Relaxed structures: YInOSe2

In YInOSe2, every Se atom was replaced by S or Te. Each began in the structure of YInOSe2, and the atoms and the lattice relaxed within its symmetry.

YInOSe2 (P4/nmm), relaxed in OFR2 (VASP):
{"group": "P4/nmm", "origin": 2, "cell": {"a": 3.936, "c": 13.4}, "sites": [["In", "2c", 0.25, 0.25, 0.3829], ["O", "2a", 0.25, 0.75, 0], ["Se", "2c", 0.25, 0.25, 0.195], ["Se", "2c", 0.25, 0.25, 0.5861], ["Y", "2c", 0.25, 0.25, 0.9186]]}

YInOSe2 (P4/nmm), relaxed in optB88-vdW (SIESTA):
{"group": "P4/nmm", "origin": 2, "cell": {"a": 3.995, "c": 13.633}, "sites": [["In", "2c", 0.25, 0.25, 0.3807], ["O", "2a", 0.25, 0.75, 0], ["Se", "2c", 0.25, 0.25, 0.1923], ["Se", "2c", 0.25, 0.25, 0.5868], ["Y", "2c", 0.25, 0.25, 0.9191]]}

YInOS2 (P4/nmm), relaxed in PBEsol (VASP):
{"group": "P4/nmm", "origin": 2, "cell": {"a": 3.833, "c": 12.797}, "sites": [["In", "2c", 0.25, 0.25, 0.3857], ["O", "2a", 0.25, 0.75, 0], ["S", "2c", 0.25, 0.25, 0.1993], ["S", "2c", 0.25, 0.25, 0.5853], ["Y", "2c", 0.25, 0.25, 0.9119]]}

YInOS2 (P4/nmm), relaxed in OFR2 (VASP):
{"group": "P4/nmm", "origin": 2, "cell": {"a": 3.838, "c": 12.82}, "sites": [["In", "2c", 0.25, 0.25, 0.3858], ["O", "2a", 0.25, 0.75, 0], ["S", "2c", 0.25, 0.25, 0.1998], ["S", "2c", 0.25, 0.25, 0.5854], ["Y", "2c", 0.25, 0.25, 0.912]]}

YInOS2 (P4/nmm), relaxed in optB88-vdW (SIESTA):
{"group": "P4/nmm", "origin": 2, "cell": {"a": 3.893, "c": 12.998}, "sites": [["In", "2c", 0.25, 0.25, 0.3839], ["O", "2a", 0.25, 0.75, 0], ["S", "2c", 0.25, 0.25, 0.1969], ["S", "2c", 0.25, 0.25, 0.586], ["Y", "2c", 0.25, 0.25, 0.9123]]}

YInOTe2 (P4/nmm), relaxed in PBEsol (VASP):
{"group": "P4/nmm", "origin": 2, "cell": {"a": 3.922, "c": 16.552}, "sites": [["In", "2c", 0.25, 0.25, 0.3441], ["O", "2a", 0.25, 0.75, 0], ["Te", "2c", 0.25, 0.25, 0.1755], ["Te", "2c", 0.25, 0.25, 0.5943], ["Y", "2c", 0.25, 0.25, 0.9348]]}

YInOTe2 (P4/nmm), relaxed in OFR2 (VASP):
{"group": "P4/nmm", "origin": 2, "cell": {"a": 3.929, "c": 16.597}, "sites": [["In", "2c", 0.25, 0.25, 0.3417], ["O", "2a", 0.25, 0.75, 0], ["Te", "2c", 0.25, 0.25, 0.1746], ["Te", "2c", 0.25, 0.25, 0.5976], ["Y", "2c", 0.25, 0.25, 0.9348]]}

YInOTe2 (P4/nmm), held on the lattice of YInOSe2, relaxed in r2SCAN (VASP):
{"group": "P4/nmm", "origin": 2, "cell": {"a": 3.969, "c": 13.487}, "sites": [["In", "2c", 0.25, 0.25, 0.3925], ["O", "2a", 0.25, 0.75, 0], ["Te", "2c", 0.25, 0.25, 0.1933], ["Te", "2c", 0.25, 0.25, 0.6046], ["Y", "2c", 0.25, 0.25, 0.9224]]}

YInOTe2 (P4/nmm), held on the lattice of YInOSe2, relaxed in PBEsol (VASP):
{"group": "P4/nmm", "origin": 2, "cell": {"a": 3.935, "c": 13.395}, "sites": [["In", "2c", 0.25, 0.25, 0.4107], ["O", "2a", 0.25, 0.75, 0], ["Te", "2c", 0.25, 0.25, 0.1992], ["Te", "2c", 0.25, 0.25, 0.6264], ["Y", "2c", 0.25, 0.25, 0.922]]}

YInOTe2 (P4/nmm), held on the lattice of YInOSe2, relaxed in OFR2 (VASP):
{"group": "P4/nmm", "origin": 2, "cell": {"a": 3.937, "c": 13.393}, "sites": [["In", "2c", 0.25, 0.25, 0.3955], ["O", "2a", 0.25, 0.75, 0], ["Te", "2c", 0.25, 0.25, 0.1939], ["Te", "2c", 0.25, 0.25, 0.6084], ["Y", "2c", 0.25, 0.25, 0.9217]]}
